Relaxed structures: P21/m NbSe3(001) on Pm-3m CoGa(110)

2 cells of NbSe3(001) on 6 of CoGa(110), with [010] along [1-12]; the film is strained by −0.7% and −2.6% in the plane and +1.6% along its normal. The learned potential PET-MAD placed the film on the substrate, for up to three pairs of terminations. DFT then relaxed up to 6 Å on each side of the interface, with the rest of the substrate held and the rest of the film rigid, and the same atoms of each slab alone.

The interface (36 Co, 36 Ga, 12 Nb and 36 Se atoms), relaxed in r2SCAN+rVV10:
120
Lattice="5.6716 4.0104 0 -5.6716 8.0208 0 0 0 38.4" pbc="T T F"
Ga -1.42 4.011 6.676
Ga 1.416 4.011 6.676
Ga 4.252 4.011 6.676
Ga -4.256 8.021 6.676
Ga -1.42 8.021 6.676
Ga 1.416 8.021 6.676
Co -0.001 2.005 6.963
Co 2.835 2.005 6.963
Co -2.837 6.016 6.963
Co -0.001 6.016 6.963
Co 2.835 6.016 6.963
Co -0.001 10.026 6.963
Ga 1.417 2.003 8.851
Co -0.001 4.008 8.886
Co 2.835 4.008 8.886
Ga -1.419 6.014 8.851
Ga 1.417 6.014 8.851
Ga 4.253 6.014 8.851
Co -2.837 8.018 8.886
Co -0.001 8.018 8.886
Co 2.835 8.018 8.886
Ga -1.419 10.024 8.851
Ga 1.417 10.024 8.851
Co -0.001 12.028 8.886
Ga -1.418 4.01 10.843
Ga 1.418 4.01 10.843
Ga 4.253 4.01 10.843
Ga -4.254 8.021 10.843
Ga -1.418 8.021 10.843
Ga 1.418 8.021 10.843
Co 0.001 2.005 10.866
Co 2.836 2.005 10.866
Co -2.835 6.015 10.866
Co 0 6.015 10.866
Co 2.836 6.015 10.866
Co 0 10.025 10.866
Ga -1.413 2.005 12.846
Ga -4.254 6.016 12.846
Ga -1.41 6.016 12.85
Ga 1.417 2.005 12.86
Co -2.831 4.011 12.853
Co 0.008 4.008 12.867
Co 2.831 4.012 12.867
Co 5.666 4.011 12.859
Ga 1.418 6.017 12.853
Co -2.837 8.023 12.863
Co -0.001 8.02 12.862
Ga -1.429 10.026 12.855
Co -0.014 2.012 14.84
Co -2.827 6.006 14.803
Co 0.013 6.015 14.844
Co 2.852 6.01 14.812
Co -0.011 10.037 14.811
Co 2.819 2.004 14.854
Ga -1.391 4.016 14.875
Ga 1.427 4.008 14.918
Ga 4.232 4.002 14.888
Ga -4.265 8.015 14.872
Ga -1.418 8.02 14.889
Ga 1.411 8.032 14.869
Co -2.786 4.049 16.791
Co 5.623 4.005 16.841
Ga -4.252 6.019 16.849
Ga 1.483 6.068 16.828
Co -2.88 7.988 16.835
Ga 1.364 1.962 16.902
Co 0.027 4.025 16.919
Co 2.842 3.971 16.934
Ga 4.233 6.011 16.901
Ga -1.424 6.052 16.885
Co 0.007 8.073 16.869
Ga -1.418 9.997 16.876
Se 0.327 5.269 18.99
Se 3.211 7.47 19.022
Se -0.284 0.412 19.145
Se 2.571 2.62 19.151
Se -2.885 7.3 19.183
Se -0.017 8.968 19.247
Nb 0.006 2.95 19.956
Nb 2.861 5.019 19.966
Nb -4.732 6.787 21.049
Nb -1.912 8.803 21.092
Se -2.239 6.259 21.641
Se 0.607 8.241 21.639
Se -1.856 2.672 21.737
Se 0.982 4.677 21.718
Se 1.256 1.302 21.855
Se 4.112 3.307 21.866
Se -4.764 6.823 23.875
Se -1.929 8.828 23.875
Se -1.276 1.873 24.188
Se 1.559 3.878 24.188
Se -1.702 5.515 24.2
Se 1.133 7.52 24.2
Nb 1.268 1.292 24.642
Nb 4.104 3.297 24.642
Nb -3.615 5.208 25.962
Nb -0.779 7.213 25.962
Se -0.663 1.012 26.414
Se 2.172 3.017 26.414
Se -3.289 7.753 26.595
Se -0.453 9.758 26.595
Se -1.222 4.852 27.047
Se 1.614 6.857 27.047
Se -3.741 5.404 28.857
Se -0.905 7.409 28.857
Se -4.025 8.809 29.132
Se -1.189 10.814 29.132
Se -1.625 2.409 29.347
Se 1.21 4.414 29.347
Nb -1.332 5.004 29.774
Nb 1.504 7.009 29.774
Nb -4.782 6.872 30.757
Nb -1.947 8.878 30.757
Se -2.152 3.156 31.492
Se 0.684 5.161 31.492
Se 1.276 1.307 31.555
Se 4.112 3.312 31.555
Se -2.408 6.525 31.808
Se 0.428 8.53 31.808

The strained slab of P21/m NbSe3(001) alone (12 Nb and 36 Se atoms), relaxed in r2SCAN+rVV10:
48
Lattice="5.6716 4.0104 0 -5.6716 8.0208 0 0 0 26.88" pbc="T T F"
Se -2.081 3.045 6.832
Se 0.755 5.051 6.832
Se -0.255 0.461 7.425
Se 2.581 2.466 7.425
Se -2.868 7.163 7.582
Se -0.032 9.168 7.582
Nb 0.091 2.981 8.2
Nb 2.926 4.986 8.2
Nb -4.794 6.881 9.348
Nb -1.959 8.887 9.348
Se -2.255 6.299 9.78
Se 0.581 8.304 9.78
Se -1.85 2.713 9.953
Se 0.986 4.718 9.953
Se 1.243 1.349 10.175
Se 4.079 3.354 10.175
Se -4.766 6.845 12.13
Se -1.93 8.85 12.13
Se -1.278 1.895 12.444
Se 1.558 3.901 12.444
Se -1.704 5.537 12.455
Se 1.132 7.542 12.455
Nb 1.267 1.314 12.897
Nb 4.103 3.319 12.897
Nb -3.616 5.23 14.217
Nb -0.78 7.235 14.217
Se -0.665 1.034 14.669
Se 2.171 3.039 14.669
Se -3.29 7.775 14.85
Se -0.454 9.78 14.85
Se -1.223 4.874 15.303
Se 1.612 6.879 15.303
Se -3.742 5.426 17.112
Se -0.906 7.431 17.112
Se -4.026 8.831 17.387
Se -1.19 10.836 17.387
Se -1.627 2.431 17.602
Se 1.209 4.436 17.602
Nb -1.333 5.026 18.029
Nb 1.503 7.032 18.029
Nb -4.784 6.895 19.013
Nb -1.948 8.9 19.013
Se -2.153 3.178 19.747
Se 0.683 5.184 19.747
Se 1.274 1.329 19.81
Se 4.11 3.334 19.81
Se -2.409 6.547 20.063
Se 0.427 8.552 20.063

The strained slab of P21/m NbSe3(001) alone (12 Nb and 36 Se atoms), relaxed in r2SCAN+rVV10:
48
Lattice="5.6716 4.0104 0 -5.6716 8.0208 0 0 0 28" pbc="T T F"
Se -1.07 5.425 6.82
Se 2.175 6.852 7.749
Se -2.785 7.851 7.857
Se 0.175 9.682 7.857
Se -0.137 1.092 8.145
Se 2.705 3.1 8.145
Nb -2.941 5.356 8.541
Nb -0.38 7.168 8.542
Nb -0.932 11.248 9.835
Nb -3.798 9.283 9.869
Se 1.822 7.353 10.044
Se -1.031 5.372 10.209
Se -0.667 1.822 10.302
Se 2.194 3.844 10.302
Se -4.151 6.808 10.65
Se -1.347 8.791 10.65
Se 1.782 1.393 12.581
Se 4.618 3.399 12.581
Se -1.837 6.524 13.043
Se 0.999 8.529 13.043
Se -1.619 3.239 13.219
Se 1.217 5.245 13.219
Nb -4.341 7.069 13.679
Nb -1.505 9.074 13.679
Nb -0.725 4.973 14.991
Nb 2.111 6.979 14.991
Se -1.016 2.387 15.434
Se 1.82 4.392 15.434
Se -3.424 8.767 15.443
Se -0.588 10.772 15.443
Se -3.201 5.449 15.761
Se -0.366 7.454 15.761
Se -0.696 4.924 17.721
Se 2.139 6.929 17.721
Se -0.429 1.535 17.936
Se 2.407 3.54 17.936
Se -2.871 7.998 18.143
Se -0.035 10.003 18.143
Nb -3.158 5.394 18.528
Nb -0.322 7.399 18.528
Nb 0.474 3.271 19.676
Nb 3.31 5.276 19.676
Se -2.255 7.125 20.303
Se 0.581 9.13 20.303
Se -2.026 3.792 20.45
Se 0.809 5.798 20.45
Se -0.23 1.25 21.093
Se 2.606 3.256 21.093
